Relaxed point defects in Zr4CuAl7 (P-3m1)

Each is one defect in a periodic cell, named by the atoms that it adds and removes. Nearby atoms may have rearranged, and its site needn't be the most stable one. Unless it was free, the lattice is the bulk crystal's, which may come from another functional.

One Zr vacancy (Al28Cu4Zr15), relaxed in r2SCAN:
47
Lattice="-5.2943 0 8.533 0 0 -17.066 0 -9.17 8.533" pbc="T T T"
Al 0 -1.563 -15.03
Al 0 -0.058 -12.794
Zr 0 -3.066 -12.203
Al -1.345 -0.786 -10.569
Zr 0 -3.078 -9.076
Cu -2.652 -4.577 -8.502
Cu 0 -0.009 -8.529
Zr -2.651 -1.521 -7.96
Zr 0 -6.122 -7.797
Al -1.374 -8.437 -6.496
Al -2.7 -6.143 -6.48
Al -4.002 -3.801 -6.485
Al -1.328 -3.758 -6.48
Al 0 -1.545 -6.483
Zr -2.659 -1.53 -4.828
Al -2.704 -4.56 -4.251
Zr -2.564 -7.587 -3.723
Zr 0 -3.162 -3.729
Al -1.351 -0.778 -2.057
Al 0 -7.629 -1.984
Al -4.004 -5.362 -1.997
Al -1.315 -5.359 -1.982
Al -2.654 -3.028 -2.034
Al -3.95 -0.786 -2.036
Zr -2.656 -7.631 -0.575
Zr 0 -3.063 -0.606
Cu -2.642 -4.577 0.031
Cu 0 -0.015 -0.003
Zr 0 -6.118 0.591
Zr -2.644 -1.521 0.573
Al -3.92 -8.437 2.037
Al -1.342 -8.396 2.047
Al -1.292 -3.801 2.048
Al -2.594 -6.143 2.053
Al -3.966 -3.758 2.053
Zr 0 -6.108 3.722
Zr -2.636 -1.53 3.705
Al 0 -9.164 4.275
Al -2.591 -4.56 4.282
Zr -2.73 -7.587 4.81
Al 0 -7.609 6.514
Al -1.29 -5.362 6.536
Al -2.64 -3.028 6.499
Al -3.943 -0.778 6.476
Al -3.98 -5.359 6.551
Zr -2.638 -7.631 7.958
Al -3.953 -8.396 10.58

One Cu vacancy (Al28Cu3Zr16, net moment 6.2 μB), relaxed in r2SCAN:
47
Lattice="-5.2943 0 8.533 0 0 -17.066 0 -9.17 8.533" pbc="T T T"
Al 0 -1.546 -15.073
Al 0 -0.005 -12.825
Zr 0 -3.048 -12.246
Al -1.346 -0.777 -10.584
Zr 0 -3.054 -9.107
Cu 0 0 -8.533
Zr 0 -6.078 -7.945
Zr -2.615 -1.544 -7.942
Al -1.338 -8.399 -6.546
Al -2.647 -6.144 -6.486
Al -3.997 -3.808 -6.483
Al -1.3 -3.809 -6.483
Al 0 -1.553 -6.478
Zr 0 -6.12 -4.836
Zr -2.644 -1.522 -4.827
Al -2.655 -4.585 -4.267
Zr -2.644 -7.648 -3.706
Zr 0 -3.05 -3.697
Al 0 -7.617 -2.055
Al -1.3 -5.361 -2.05
Al -3.948 -0.777 -2.051
Al -3.997 -5.362 -2.05
Al -2.647 -3.026 -2.047
Al -1.338 -0.771 -1.987
Zr -2.615 -7.626 -0.591
Zr 0 -3.092 -0.588
Cu -2.647 -4.585 0
Zr 0 -6.116 0.574
Zr -2.679 -1.544 0.591
Al -3.957 -8.399 1.987
Al -2.647 -6.144 2.047
Al -1.297 -3.808 2.05
Al -1.346 -8.393 2.051
Al -3.995 -3.809 2.05
Zr 0 -6.122 3.713
Zr -2.65 -1.522 3.706
Al 0 -9.165 4.292
Al -2.639 -4.585 4.267
Zr -2.65 -7.648 4.827
Al 0 -7.625 6.54
Al -3.995 -5.361 6.483
Al -1.297 -5.362 6.483
Al -2.647 -3.026 6.486
Al -3.957 -0.771 6.546
Zr -2.679 -7.626 7.942
Cu -2.647 -4.585 8.533
Al -3.948 -8.393 10.584

One Al vacancy (Al27Cu4Zr16, net moment 8.4 μB), relaxed in r2SCAN:
47
Lattice="-5.2943 0 8.533 0 0 -17.066 0 -9.17 8.533" pbc="T T T"
Cu 0 -0.006 -17.041
Al 0 -1.537 -14.944
Zr 0 -3.092 -12.227
Al -1.332 -0.768 -10.649
Zr 0 -3.044 -9.134
Zr 0 -6.126 -7.932
Zr -2.652 -1.518 -7.943
Al -2.65 -6.145 -6.498
Al -3.999 -3.806 -6.495
Al -1.301 -3.807 -6.501
Al 0 -1.552 -6.506
Al -1.332 -8.402 -6.417
Zr 0 -6.078 -4.839
Zr -2.617 -1.543 -4.84
Al -2.647 -4.585 -4.267
Al 0 0 -4.267
Zr -2.678 -7.627 -3.693
Zr 0 -3.054 -3.716
Al 0 -7.633 -2.122
Al -3.962 -0.768 -2.116
Al -3.993 -5.363 -2.032
Al -1.295 -5.364 -2.038
Al -2.645 -3.025 -2.035
Al -1.348 -0.781 -2.03
Zr -2.642 -7.652 -0.59
Zr 0 -3.05 -0.572
Cu 0 -9.164 -0.025
Cu -2.639 -4.585 0
Zr 0 -6.12 0.572
Zr -2.642 -1.518 0.59
Al -1.348 -8.389 2.03
Al -2.645 -6.145 2.035
Al -3.993 -3.807 2.032
Al -1.295 -3.806 2.038
Al -3.962 -8.402 2.116
Zr 0 -6.116 3.716
Zr -2.678 -1.543 3.693
Al -2.647 -4.585 4.267
Zr -2.617 -7.627 4.84
Al 0 -7.618 6.506
Al -3.999 -5.364 6.495
Al -1.301 -5.363 6.501
Al -2.65 -3.025 6.498
Al -3.946 -0.781 6.503
Zr -2.652 -7.652 7.943
Cu -2.655 -4.585 8.533
Al -3.946 -8.389 10.563
